Relaxed structures from a DFT study of Rh(acac)(cod) adsorbed on Rh(211) precovered with 11.2 H per nm²

They can include metastable forms and reference structures, such as a clean host or a free molecule. Learned potentials proposed many of the starting structures, and made any amorphous part.

A slab (C13H39O2Rh121), relaxed in rev-vdW-DF2 with the first 60 atoms held:
175
Lattice="13.4753 0 0 -2.6951 13.2031 0 0 0 32.5" pbc="T T F"
Rh 6.738 0 6
Rh -0.27 1.32 6
Rh 6.199 2.641 6
Rh -0.808 3.961 6
Rh 5.66 5.281 6
Rh -1.347 6.601 6
Rh 5.121 7.922 6
Rh -1.887 9.242 6
Rh 4.582 10.562 6
Rh -2.426 11.883 6
Rh 2.156 0.44 6.778
Rh 8.624 1.76 6.778
Rh 1.617 3.081 6.778
Rh 8.085 4.401 6.778
Rh 1.078 5.721 6.778
Rh 7.546 7.042 6.778
Rh 0.539 8.362 6.778
Rh 7.007 9.682 6.778
Rh 0 11.002 6.778
Rh 6.468 12.323 6.778
Rh 11.05 0.88 7.556
Rh 4.043 2.2 7.556
Rh 10.511 3.521 7.556
Rh 3.504 4.841 7.556
Rh 9.972 6.161 7.556
Rh 2.965 7.482 7.556
Rh 9.433 8.802 7.556
Rh 2.426 10.122 7.556
Rh 8.894 11.443 7.556
Rh 1.887 12.763 7.556
Rh 0 0 8.334
Rh 6.468 1.32 8.334
Rh -0.539 2.641 8.334
Rh 5.929 3.961 8.334
Rh -1.078 5.281 8.334
Rh 5.39 6.601 8.334
Rh -1.617 7.922 8.334
Rh 4.851 9.242 8.334
Rh -2.156 10.562 8.334
Rh 4.312 11.883 8.334
Rh 8.894 0.44 9.112
Rh 1.887 1.76 9.112
Rh 8.355 3.081 9.112
Rh 1.347 4.401 9.112
Rh 7.816 5.721 9.112
Rh 0.808 7.042 9.112
Rh 7.277 8.362 9.112
Rh 0.27 9.682 9.112
Rh 6.738 11.002 9.112
Rh -0.269 12.323 9.112
Rh 4.312 0.88 9.89
Rh 10.78 2.2 9.89
Rh 3.773 3.521 9.89
Rh 10.241 4.841 9.89
Rh 3.234 6.161 9.89
Rh 9.702 7.482 9.89
Rh 2.695 8.802 9.89
Rh 9.163 10.122 9.89
Rh 2.156 11.443 9.89
Rh 8.624 12.763 9.89
Rh 6.726 -0.001 10.648
Rh 13.197 1.319 10.643
Rh 6.188 2.635 10.638
Rh 12.652 3.958 10.646
Rh 5.646 5.275 10.65
Rh 12.12 6.6 10.642
Rh 11.577 9.243 10.65
Rh 4.572 10.562 10.637
Rh 5.098 7.92 10.652
Rh 11.032 11.885 10.658
Rh 2.127 0.445 11.441
Rh 8.603 1.756 11.407
Rh 1.588 3.064 11.433
Rh 8.067 4.402 11.414
Rh 1.055 5.704 11.425
Rh 7.515 7.032 11.436
Rh 0.52 8.351 11.419
Rh 6.979 9.675 11.428
Rh -0.03 11.005 11.417
Rh 6.448 12.317 11.413
Rh 11.061 0.88 12.187
Rh 4.031 2.19 12.172
Rh 10.513 3.523 12.179
Rh 3.481 4.827 12.195
Rh 9.982 6.168 12.19
Rh 2.958 7.444 12.225
Rh 9.429 8.802 12.191
Rh 2.429 10.123 12.17
Rh 8.887 11.44 12.197
Rh 1.873 12.766 12.184
Rh 13.449 0.045 13.028
Rh 6.459 1.348 13.023
Rh 12.918 2.642 12.991
Rh 5.939 3.933 12.991
Rh 12.385 5.289 13
Rh 5.343 6.581 13.035
Rh 11.86 7.887 13.033
Rh 4.817 9.263 13.013
Rh 11.279 10.554 13.046
Rh 4.297 11.859 13.016
Rh 8.882 0.462 13.742
Rh 8.352 3.05 13.724
Rh 1.287 4.403 13.729
Rh 0.795 7.032 13.736
Rh 0.262 9.659 13.747
Rh 7.797 5.699 13.791
Rh 7.245 8.365 13.785
Rh 6.675 11 13.751
Rh -0.309 12.336 13.784
Rh 1.816 1.845 13.935
H 7.149 0.091 14.176
H 6.043 5.33 14.191
H 5.517 8.02 14.183
H -1.467 9.274 14.202
H -2.044 12.008 14.207
Rh 4.33 0.85 14.46
Rh 10.759 2.199 14.46
Rh 3.824 3.526 14.472
Rh 10.255 4.82 14.465
Rh 3.2 6.16 14.545
Rh 9.698 7.48 14.479
Rh 2.648 8.813 14.451
Rh 9.135 10.125 14.496
Rh 2.159 11.424 14.469
Rh 8.605 12.77 14.483
H 5.176 2.406 14.744
H 2.518 0.472 14.943
H 8.467 4.444 14.938
H 0.389 11.065 14.93
H 6.827 12.423 14.931
H 7.923 7.11 14.951
H 7.348 9.764 14.951
H 11.127 3.628 15.423
H 3.583 7.681 15.35
H 3.084 10.236 15.388
H 2.467 12.861 15.443
H 11.475 0.977 15.504
H 10.447 6.246 15.469
H 9.946 8.914 15.481
H 9.395 11.551 15.49
O 0.828 3.984 15.706
H -1.064 6.668 15.776
C 1.529 2.836 15.986
H -0.239 1.626 16.295
C 2.946 2.978 16.362
C 3.743 4.162 16.55
O 3.244 5.423 16.553
H 1.059 9.212 16.623
H -1.227 8.819 16.677
C 0.717 1.84 16.787
H 3.381 2.065 16.785
H 5.779 4.806 16.809
Rh 1.22 5.772 16.813
C -0.701 6.75 16.807
H 1.261 0.898 16.939
H 12.308 4.686 17.084
H 5.517 3.074 17.163
C 5.079 4.077 17.244
C -0.678 8.159 17.369
H 2.786 7.814 17.486
C 0.757 8.688 17.547
C -0.747 5.573 17.574
H 0.505 2.289 17.777
C 1.758 7.587 17.791
H 4.949 4.331 18.311
H -1.233 8.185 18.32
H 0.806 9.446 18.352
C 1.585 6.552 18.74
C -0.698 5.516 19.084
H 2.493 6.035 19.076
H -0.48 4.476 19.374
H 11.784 5.751 19.511
C 0.385 6.444 19.668
H -0.024 7.447 19.857
H 0.715 6.056 20.643

A slab (C13H39O2Rh121), relaxed in rev-vdW-DF2 with the first 60 atoms held:
175
Lattice="13.4753 0 0 -2.6951 13.2031 0 0 0 32.5" pbc="T T F"
Rh 6.738 0 6
Rh -0.27 1.32 6
Rh 6.199 2.641 6
Rh -0.808 3.961 6
Rh 5.66 5.281 6
Rh -1.347 6.601 6
Rh 5.121 7.922 6
Rh -1.887 9.242 6
Rh 4.582 10.562 6
Rh -2.426 11.883 6
Rh 2.156 0.44 6.778
Rh 8.624 1.76 6.778
Rh 1.617 3.081 6.778
Rh 8.085 4.401 6.778
Rh 1.078 5.721 6.778
Rh 7.546 7.042 6.778
Rh 0.539 8.362 6.778
Rh 7.007 9.682 6.778
Rh 0 11.002 6.778
Rh 6.468 12.323 6.778
Rh 11.05 0.88 7.556
Rh 4.043 2.2 7.556
Rh 10.511 3.521 7.556
Rh 3.504 4.841 7.556
Rh 9.972 6.161 7.556
Rh 2.965 7.482 7.556
Rh 9.433 8.802 7.556
Rh 2.426 10.122 7.556
Rh 8.894 11.443 7.556
Rh 1.887 12.763 7.556
Rh 0 0 8.334
Rh 6.468 1.32 8.334
Rh -0.539 2.641 8.334
Rh 5.929 3.961 8.334
Rh -1.078 5.281 8.334
Rh 5.39 6.601 8.334
Rh -1.617 7.922 8.334
Rh 4.851 9.242 8.334
Rh -2.156 10.562 8.334
Rh 4.312 11.883 8.334
Rh 8.894 0.44 9.112
Rh 1.887 1.76 9.112
Rh 8.355 3.081 9.112
Rh 1.347 4.401 9.112
Rh 7.816 5.721 9.112
Rh 0.808 7.042 9.112
Rh 7.277 8.362 9.112
Rh 0.27 9.682 9.112
Rh 6.738 11.002 9.112
Rh -0.269 12.323 9.112
Rh 4.312 0.88 9.89
Rh 10.78 2.2 9.89
Rh 3.773 3.521 9.89
Rh 10.241 4.841 9.89
Rh 3.234 6.161 9.89
Rh 9.702 7.482 9.89
Rh 2.695 8.802 9.89
Rh 9.163 10.122 9.89
Rh 2.156 11.443 9.89
Rh 8.624 12.763 9.89
Rh 6.726 0 10.648
Rh 13.2 1.319 10.643
Rh 6.189 2.636 10.64
Rh 12.653 3.955 10.645
Rh 12.121 6.599 10.64
Rh 11.579 9.244 10.647
Rh 4.571 10.562 10.637
Rh 5.647 5.274 10.651
Rh 5.098 7.919 10.65
Rh 11.035 11.886 10.656
Rh 2.129 0.445 11.44
Rh 8.604 1.756 11.42
Rh 1.596 3.064 11.423
Rh 8.067 4.4 11.418
Rh 1.057 5.703 11.424
Rh 7.514 7.032 11.435
Rh 0.522 8.35 11.42
Rh 6.978 9.675 11.426
Rh -0.028 11.003 11.417
Rh 6.446 12.322 11.419
Rh 11.059 0.878 12.185
Rh 4.032 2.193 12.181
Rh 10.51 3.522 12.185
Rh 3.48 4.827 12.199
Rh 9.984 6.166 12.18
Rh 2.956 7.446 12.222
Rh 9.428 8.805 12.187
Rh 2.428 10.123 12.173
Rh 8.887 11.444 12.188
Rh 1.873 12.765 12.187
Rh 13.45 0.043 13.028
Rh 6.452 1.35 13.015
Rh 12.922 2.635 12.988
Rh 5.934 3.936 12.992
Rh 12.387 5.29 12.995
Rh 5.342 6.581 13.034
Rh 11.858 7.885 13.034
Rh 4.819 9.257 13.012
Rh 11.279 10.555 13.043
Rh 4.291 11.853 13.009
Rh 1.276 4.392 13.723
Rh 0.784 7.026 13.741
Rh 6.678 10.997 13.748
Rh 8.863 0.433 13.775
Rh 8.331 3.076 13.757
Rh 7.811 5.707 13.789
Rh 7.246 8.363 13.787
Rh 0.262 9.654 13.752
Rh -0.305 12.334 13.782
Rh 1.826 1.839 13.931
H 7.136 0.073 14.18
H 6.049 5.331 14.187
H 5.524 8.021 14.186
H -1.479 9.276 14.195
H -2.038 12.006 14.206
Rh 9.702 7.484 14.45
Rh 2.647 8.806 14.449
Rh 4.337 0.849 14.463
Rh 10.798 2.201 14.463
Rh 3.819 3.531 14.489
Rh 10.283 4.848 14.453
Rh 3.185 6.154 14.53
Rh 9.131 10.129 14.487
Rh 2.159 11.421 14.474
Rh 8.616 12.758 14.481
H 2.528 0.472 14.941
H 8.982 1.831 14.933
H 5.119 2.403 14.865
H 8.471 4.483 14.947
H 0.395 11.072 14.931
H 6.82 12.399 14.938
H 7.929 7.1 14.955
H 7.345 9.762 14.951
H 11.222 3.64 15.345
H 3.582 7.67 15.346
H 3.03 10.216 15.427
H 2.467 12.858 15.45
H 11.579 0.983 15.456
H 9.919 8.924 15.458
H 9.419 11.546 15.485
O 0.743 3.882 15.669
H 11.944 5.957 15.876
C 1.506 2.772 15.964
H -0.194 1.474 16.312
H 0.074 8.936 16.305
C 2.907 3.008 16.366
O 3.033 5.472 16.529
C 3.615 4.245 16.555
H 11.411 8.111 16.642
C 0.753 1.748 16.79
H 3.386 2.133 16.818
Rh 0.969 5.662 16.76
H 1.35 0.84 16.947
H 5.597 5.024 16.859
C -1.102 6.213 16.864
H 2.126 8.042 17.124
H 5.439 3.284 17.23
C 4.935 4.257 17.285
C -1.332 7.642 17.319
C -0.036 8.471 17.302
H 12.382 4.136 17.357
C 1.197 7.637 17.547
C -0.834 5.135 17.728
H 0.531 2.196 17.778
H -0.088 9.311 18.022
H 4.759 4.515 18.344
H 11.678 7.645 18.317
C 1.322 6.684 18.58
H 2.342 6.394 18.859
C -0.649 5.237 19.225
H -0.188 4.298 19.571
C 0.25 6.422 19.627
H 11.843 5.298 19.729
H -0.349 7.331 19.778
H 0.733 6.206 20.591

A slab (C13H39O2Rh121), relaxed in rev-vdW-DF2 with the first 60 atoms held:
175
Lattice="13.4753 0 0 -2.6951 13.2031 0 0 0 32.5" pbc="T T F"
Rh 6.738 0 6
Rh -0.27 1.32 6
Rh 6.199 2.641 6
Rh -0.808 3.961 6
Rh 5.66 5.281 6
Rh -1.347 6.601 6
Rh 5.121 7.922 6
Rh -1.887 9.242 6
Rh 4.582 10.562 6
Rh -2.426 11.883 6
Rh 2.156 0.44 6.778
Rh 8.624 1.76 6.778
Rh 1.617 3.081 6.778
Rh 8.085 4.401 6.778
Rh 1.078 5.721 6.778
Rh 7.546 7.042 6.778
Rh 0.539 8.362 6.778
Rh 7.007 9.682 6.778
Rh 0 11.002 6.778
Rh 6.468 12.323 6.778
Rh 11.05 0.88 7.556
Rh 4.043 2.2 7.556
Rh 10.511 3.521 7.556
Rh 3.504 4.841 7.556
Rh 9.972 6.161 7.556
Rh 2.965 7.482 7.556
Rh 9.433 8.802 7.556
Rh 2.426 10.122 7.556
Rh 8.894 11.443 7.556
Rh 1.887 12.763 7.556
Rh 0 0 8.334
Rh 6.468 1.32 8.334
Rh -0.539 2.641 8.334
Rh 5.929 3.961 8.334
Rh -1.078 5.281 8.334
Rh 5.39 6.601 8.334
Rh -1.617 7.922 8.334
Rh 4.851 9.242 8.334
Rh -2.156 10.562 8.334
Rh 4.312 11.883 8.334
Rh 8.894 0.44 9.112
Rh 1.887 1.76 9.112
Rh 8.355 3.081 9.112
Rh 1.347 4.401 9.112
Rh 7.816 5.721 9.112
Rh 0.808 7.042 9.112
Rh 7.277 8.362 9.112
Rh 0.27 9.682 9.112
Rh 6.738 11.002 9.112
Rh -0.269 12.323 9.112
Rh 4.312 0.88 9.89
Rh 10.78 2.2 9.89
Rh 3.773 3.521 9.89
Rh 10.241 4.841 9.89
Rh 3.234 6.161 9.89
Rh 9.702 7.482 9.89
Rh 2.695 8.802 9.89
Rh 9.163 10.122 9.89
Rh 2.156 11.443 9.89
Rh 8.624 12.763 9.89
Rh 13.191 1.314 10.643
Rh 6.187 2.639 10.64
Rh 12.65 3.956 10.641
Rh 5.645 5.277 10.643
Rh 12.115 6.602 10.638
Rh 11.577 9.244 10.639
Rh 4.567 10.559 10.647
Rh 11.039 11.885 10.647
Rh 4.03 13.2 10.64
Rh 5.096 7.92 10.652
Rh 2.12 0.451 11.442
Rh 8.599 1.755 11.41
Rh 1.592 3.068 11.435
Rh 8.072 4.397 11.415
Rh 1.048 5.704 11.441
Rh 7.519 7.034 11.416
Rh 0.515 8.345 11.424
Rh 6.986 9.678 11.41
Rh -0.031 11.003 11.415
Rh 6.441 12.319 11.416
Rh 11.051 0.881 12.197
Rh 4.027 2.192 12.174
Rh 10.51 3.52 12.195
Rh 3.48 4.828 12.188
Rh 9.984 6.161 12.188
Rh 2.965 7.453 12.232
Rh 9.443 8.805 12.177
Rh 2.428 10.116 12.177
Rh 8.902 11.446 12.184
Rh 1.884 12.763 12.178
Rh 13.444 0.008 13.033
Rh 6.454 1.319 12.981
Rh 12.934 2.642 12.982
Rh 5.936 3.956 13.007
Rh -1.074 5.299 13.008
Rh 5.371 6.602 13.029
Rh 11.849 7.917 13.004
Rh 4.829 9.237 13.016
Rh 11.286 10.549 13.023
Rh 4.273 11.881 13.024
Rh 8.847 0.428 13.736
Rh 8.328 3.061 13.737
Rh 1.305 4.399 13.745
Rh 0.225 9.69 13.747
Rh 7.828 5.732 13.767
Rh 0.779 7.029 13.76
Rh 7.282 8.371 13.771
Rh 6.725 11.006 13.768
Rh -0.29 12.33 13.777
Rh 1.85 1.827 13.957
H 4.812 5.096 14.101
Rh 4.314 0.828 14.436
H 6.533 6.863 14.448
H 5.963 9.468 14.445
H 1.078 0.245 14.469
Rh 10.758 2.179 14.531
Rh 3.823 3.496 14.508
H 7.106 4.191 14.451
Rh 10.215 4.842 14.492
Rh 9.684 7.496 14.463
Rh 2.676 8.833 14.463
Rh 9.138 10.115 14.465
H -1.083 10.796 14.46
Rh 2.124 11.438 14.461
H 5.392 12.094 14.454
Rh 8.586 12.729 14.471
Rh 3.233 6.161 14.559
H 12.422 2.558 14.651
H 11.911 5.167 14.663
H 5.084 2.344 14.925
H 0.877 8.439 14.909
H 9.024 1.828 14.968
H 3.693 7.698 15.294
H 2.985 10.252 15.448
H 2.449 12.861 15.449
H 9.887 8.902 15.506
H 9.339 11.53 15.508
H 11.271 0.889 15.592
H 10.671 3.559 15.609
H 10.029 6.186 15.599
O 0.8 3.947 15.71
H -1.195 6.728 15.907
C 1.498 2.804 16.014
H -0.261 1.585 16.395
C 2.91 2.96 16.387
C 3.674 4.168 16.578
O 3.147 5.416 16.567
H 3.356 2.06 16.825
Rh 1.127 5.762 16.83
C 0.707 1.819 16.851
H 5.691 4.863 16.865
C -0.798 6.739 16.927
H -1.317 8.811 16.912
H 1.268 0.886 17.002
H 0.945 9.296 16.97
H 12.222 4.657 17.085
H 5.466 3.127 17.226
C 5.002 4.119 17.293
C -0.822 5.514 17.617
H 2.686 7.779 17.57
C -0.775 8.115 17.572
H 0.522 2.282 17.839
C 0.657 8.639 17.804
C 1.671 7.523 17.897
H 4.848 4.378 18.355
H -1.342 8.083 18.516
H 0.702 9.266 18.715
C 1.533 6.427 18.785
C -0.732 5.359 19.119
H 2.45 5.897 19.069
H -0.496 4.304 19.335
H 11.758 5.554 19.585
C 0.355 6.261 19.733
H -0.058 7.249 19.984
H 0.708 5.822 20.678

A slab (C13H39O2Rh121), relaxed in rev-vdW-DF2 with the first 60 atoms held:
175
Lattice="13.4753 0 0 -2.6951 13.2031 0 0 0 32.5" pbc="T T F"
Rh 6.738 0 6
Rh -0.27 1.32 6
Rh 6.199 2.641 6
Rh -0.808 3.961 6
Rh 5.66 5.281 6
Rh -1.347 6.601 6
Rh 5.121 7.922 6
Rh -1.887 9.242 6
Rh 4.582 10.562 6
Rh -2.426 11.883 6
Rh 2.156 0.44 6.778
Rh 8.624 1.76 6.778
Rh 1.617 3.081 6.778
Rh 8.085 4.401 6.778
Rh 1.078 5.721 6.778
Rh 7.546 7.042 6.778
Rh 0.539 8.362 6.778
Rh 7.007 9.682 6.778
Rh 0 11.002 6.778
Rh 6.468 12.323 6.778
Rh 11.05 0.88 7.556
Rh 4.043 2.2 7.556
Rh 10.511 3.521 7.556
Rh 3.504 4.841 7.556
Rh 9.972 6.161 7.556
Rh 2.965 7.482 7.556
Rh 9.433 8.802 7.556
Rh 2.426 10.122 7.556
Rh 8.894 11.443 7.556
Rh 1.887 12.763 7.556
Rh 0 0 8.334
Rh 6.468 1.32 8.334
Rh -0.539 2.641 8.334
Rh 5.929 3.961 8.334
Rh -1.078 5.281 8.334
Rh 5.39 6.601 8.334
Rh -1.617 7.922 8.334
Rh 4.851 9.242 8.334
Rh -2.156 10.562 8.334
Rh 4.312 11.883 8.334
Rh 8.894 0.44 9.112
Rh 1.887 1.76 9.112
Rh 8.355 3.081 9.112
Rh 1.347 4.401 9.112
Rh 7.816 5.721 9.112
Rh 0.808 7.042 9.112
Rh 7.277 8.362 9.112
Rh 0.27 9.682 9.112
Rh 6.738 11.002 9.112
Rh -0.269 12.323 9.112
Rh 4.312 0.88 9.89
Rh 10.78 2.2 9.89
Rh 3.773 3.521 9.89
Rh 10.241 4.841 9.89
Rh 3.234 6.161 9.89
Rh 9.702 7.482 9.89
Rh 2.695 8.802 9.89
Rh 9.163 10.122 9.89
Rh 2.156 11.443 9.89
Rh 8.624 12.763 9.89
Rh 6.723 0.001 10.645
Rh 13.201 1.321 10.639
Rh 6.186 2.636 10.64
Rh 12.654 3.955 10.641
Rh 12.119 6.599 10.641
Rh 5.103 7.919 10.645
Rh 11.579 9.246 10.645
Rh 4.567 10.561 10.643
Rh 11.04 11.888 10.648
Rh 5.646 5.275 10.651
Rh 2.124 0.447 11.445
Rh 8.601 1.755 11.414
Rh 1.598 3.067 11.423
Rh 8.065 4.397 11.417
Rh 1.057 5.705 11.428
Rh 7.511 7.033 11.436
Rh 0.523 8.351 11.424
Rh 6.975 9.673 11.426
Rh -0.025 11.003 11.416
Rh 6.444 12.318 11.412
Rh 11.059 0.879 12.175
Rh 4.033 2.195 12.185
Rh 10.508 3.519 12.184
Rh 3.481 4.828 12.201
Rh 9.967 6.156 12.182
Rh 2.961 7.452 12.217
Rh 9.426 8.803 12.181
Rh 2.418 10.123 12.18
Rh 8.89 11.446 12.18
Rh 1.877 12.764 12.187
Rh 13.45 0.044 13.022
Rh 6.458 1.351 13.019
Rh 12.925 2.633 12.984
Rh 5.934 3.937 12.995
Rh 12.379 5.258 12.995
Rh 5.345 6.58 13.031
Rh 11.835 7.913 13.035
Rh 4.815 9.23 13.032
Rh 11.279 10.565 13.036
Rh 4.29 11.879 13.036
Rh 8.899 0.427 13.75
Rh 1.282 4.383 13.727
Rh 8.326 3.069 13.757
Rh 7.808 5.704 13.799
Rh 0.806 7.026 13.774
Rh 7.267 8.356 13.797
Rh 0.244 9.665 13.756
Rh 6.737 11.03 13.758
Rh -0.307 12.339 13.783
Rh 1.827 1.839 13.934
H 7.149 0.093 14.182
H 6.049 5.324 14.189
H -0.965 6.66 14.168
H 5.538 8 14.189
H -1.561 9.306 14.204
H 4.988 10.671 14.192
H -2.038 12.012 14.204
Rh 9.691 7.484 14.434
Rh 4.339 0.852 14.462
Rh 10.799 2.18 14.461
Rh 3.814 3.533 14.498
Rh 10.263 4.83 14.464
Rh 3.188 6.152 14.528
Rh 2.62 8.799 14.455
Rh 9.139 10.129 14.466
Rh 2.136 11.42 14.485
Rh 8.588 12.757 14.469
H 2.527 0.477 14.942
H 9.006 1.819 14.93
H 5.098 2.4 14.908
H 0.39 11.08 14.949
H 8.468 4.471 14.958
H 7.927 7.112 14.973
H 7.386 9.775 14.965
H 3.576 7.675 15.346
H 11.17 3.613 15.373
H 11.511 0.958 15.497
H 2.91 10.195 15.49
H 9.364 11.547 15.487
H 2.454 12.857 15.458
O 0.714 3.869 15.668
C 1.49 2.769 15.965
H 11.812 5.71 15.954
H -0.203 8.874 16.207
H -0.194 1.447 16.299
C 2.885 3.027 16.373
O 2.959 5.493 16.526
H 11.209 7.895 16.51
C 3.566 4.279 16.562
C 0.748 1.73 16.782
H 3.375 2.164 16.834
Rh 0.882 5.649 16.763
H 1.357 0.829 16.934
H 5.527 5.102 16.884
C -1.209 6.071 16.897
H 1.896 8.107 16.994
C -1.529 7.513 17.247
C -0.282 8.417 17.211
H 5.404 3.358 17.252
C 4.879 4.319 17.304
H 12.408 4.032 17.496
C 1.004 7.666 17.461
H 0.516 2.167 17.772
C -0.853 5.061 17.813
H -0.381 9.262 17.919
H 11.442 7.56 18.226
H 4.687 4.572 18.362
C 1.207 6.776 18.535
H 2.246 6.556 18.808
C -0.643 5.244 19.297
C 0.165 6.514 19.61
H -0.1 4.362 19.675
H -0.501 7.385 19.699
H 11.857 5.252 19.822
H 0.665 6.406 20.584

A slab (C13H39O2Rh121, net moment 0.2 μB), relaxed in rev-vdW-DF2 with the first 60 atoms held:
175
Lattice="13.4753 0 0 -2.6951 13.2031 0 0 0 32.5" pbc="T T F"
Rh 6.738 0 6
Rh -0.27 1.32 6
Rh 6.199 2.641 6
Rh -0.808 3.961 6
Rh 5.66 5.281 6
Rh -1.347 6.601 6
Rh 5.121 7.922 6
Rh -1.887 9.242 6
Rh 4.582 10.562 6
Rh -2.426 11.883 6
Rh 2.156 0.44 6.778
Rh 8.624 1.76 6.778
Rh 1.617 3.081 6.778
Rh 8.085 4.401 6.778
Rh 1.078 5.721 6.778
Rh 7.546 7.042 6.778
Rh 0.539 8.362 6.778
Rh 7.007 9.682 6.778
Rh 0 11.002 6.778
Rh 6.468 12.323 6.778
Rh 11.05 0.88 7.556
Rh 4.043 2.2 7.556
Rh 10.511 3.521 7.556
Rh 3.504 4.841 7.556
Rh 9.972 6.161 7.556
Rh 2.965 7.482 7.556
Rh 9.433 8.802 7.556
Rh 2.426 10.122 7.556
Rh 8.894 11.443 7.556
Rh 1.887 12.763 7.556
Rh 0 0 8.334
Rh 6.468 1.32 8.334
Rh -0.539 2.641 8.334
Rh 5.929 3.961 8.334
Rh -1.078 5.281 8.334
Rh 5.39 6.601 8.334
Rh -1.617 7.922 8.334
Rh 4.851 9.242 8.334
Rh -2.156 10.562 8.334
Rh 4.312 11.883 8.334
Rh 8.894 0.44 9.112
Rh 1.887 1.76 9.112
Rh 8.355 3.081 9.112
Rh 1.347 4.401 9.112
Rh 7.816 5.721 9.112
Rh 0.808 7.042 9.112
Rh 7.277 8.362 9.112
Rh 0.27 9.682 9.112
Rh 6.738 11.002 9.112
Rh -0.269 12.323 9.112
Rh 4.312 0.88 9.89
Rh 10.78 2.2 9.89
Rh 3.773 3.521 9.89
Rh 10.241 4.841 9.89
Rh 3.234 6.161 9.89
Rh 9.702 7.482 9.89
Rh 2.695 8.802 9.89
Rh 9.163 10.122 9.89
Rh 2.156 11.443 9.89
Rh 8.624 12.763 9.89
Rh 13.193 1.319 10.644
Rh 6.184 2.639 10.643
Rh 12.651 3.961 10.648
Rh 5.646 5.28 10.642
Rh 5.108 7.92 10.646
Rh 11.575 9.239 10.643
Rh 4.566 10.562 10.648
Rh 11.037 11.88 10.641
Rh 12.112 6.599 10.65
Rh 4.027 13.2 10.65
Rh 2.129 0.433 11.416
Rh 8.593 1.756 11.418
Rh 1.587 3.076 11.414
Rh 8.054 4.395 11.411
Rh 1.056 5.717 11.41
Rh 7.518 7.034 11.418
Rh 0.509 8.356 11.416
Rh 6.978 9.677 11.416
Rh -0.031 10.996 11.409
Rh 6.447 12.319 11.41
Rh 11.052 0.883 12.185
Rh 4.045 2.199 12.182
Rh 10.512 3.522 12.189
Rh 3.507 4.843 12.181
Rh 9.973 6.16 12.19
Rh 2.967 7.484 12.186
Rh 9.435 8.8 12.182
Rh 2.427 10.123 12.189
Rh 8.896 11.443 12.181
Rh 1.889 12.762 12.191
Rh 6.431 1.325 13.033
Rh 12.901 2.632 13.021
Rh 5.912 3.958 12.997
Rh 12.366 5.276 13.022
Rh 5.359 6.585 13.031
Rh 11.821 7.927 13.034
Rh 4.817 9.233 13.023
Rh 11.302 10.559 12.995
Rh 4.283 11.878 13.02
Rh 10.746 13.186 13.023
Rh 0.232 9.676 13.746
Rh -0.305 12.313 13.747
Rh 8.88 0.441 13.773
Rh 1.879 1.759 13.769
Rh 8.316 3.078 13.751
Rh 1.336 4.402 13.771
Rh 7.779 5.711 13.75
Rh 0.795 7.043 13.772
Rh 7.268 8.357 13.772
Rh 6.725 11.001 13.771
H 1.07 0.228 14.432
H 0.557 2.876 14.438
H 0.016 5.505 14.45
H 5.951 9.465 14.445
H 5.405 12.107 14.448
Rh 4.28 0.884 14.472
H 7.552 1.541 14.459
Rh 10.749 2.186 14.468
Rh 3.753 3.52 14.458
Rh 10.221 4.836 14.479
Rh 3.201 6.153 14.465
H 6.473 6.823 14.458
Rh 9.67 7.485 14.469
H -0.534 8.144 14.462
Rh 2.665 8.787 14.468
Rh 9.141 10.12 14.458
Rh 2.14 11.438 14.479
Rh 8.589 12.754 14.464
H 0.39 11.058 14.943
H 8.447 4.474 14.96
H 11.505 0.975 15.489
H 4.568 2.313 15.457
H 11.035 3.615 15.46
H 3.974 4.936 15.482
H 10.486 6.275 15.461
H 3.437 7.578 15.482
H 9.916 8.903 15.479
H 2.95 10.217 15.461
H 9.344 11.535 15.486
H 2.4 12.875 15.465
H -1.254 12.098 16.337
H 0.412 1.425 16.403
H -1.818 10.485 16.723
H 2.581 0.519 16.895
C -1.499 11.434 17.183
H 0.661 11.185 17.44
C 0.626 1.31 17.484
C 2.132 1.096 17.722
H 2.644 2.07 17.714
H 0.313 2.258 17.951
C 10.819 12.027 17.967
C 13.25 0.205 18.069
C -0.258 11.194 18.061
H 9.974 11.354 18.156
H 12.22 0.492 18.311
H -0.325 10.193 18.517
C 2.402 0.394 19.043
C -0.129 12.204 19.179
H 2.825 1.016 19.84
Rh -2.056 12.735 19.883
H 0.422 11.856 20.06
O 9.532 12.481 20.608
H 7.435 11.271 21.641
H 7.187 13.02 21.669
O -1.272 12.819 21.766
C 9.23 12.414 21.852
C 7.764 12.202 22.125
C -1.959 12.709 22.845
C 10.128 12.517 22.928
H 7.54 12.153 23.197
H 9.704 12.441 23.928
H 2.076 0.562 24.136
H -0.377 12.014 24.106
C -1.146 12.8 24.111
H -1.761 12.7 25.012
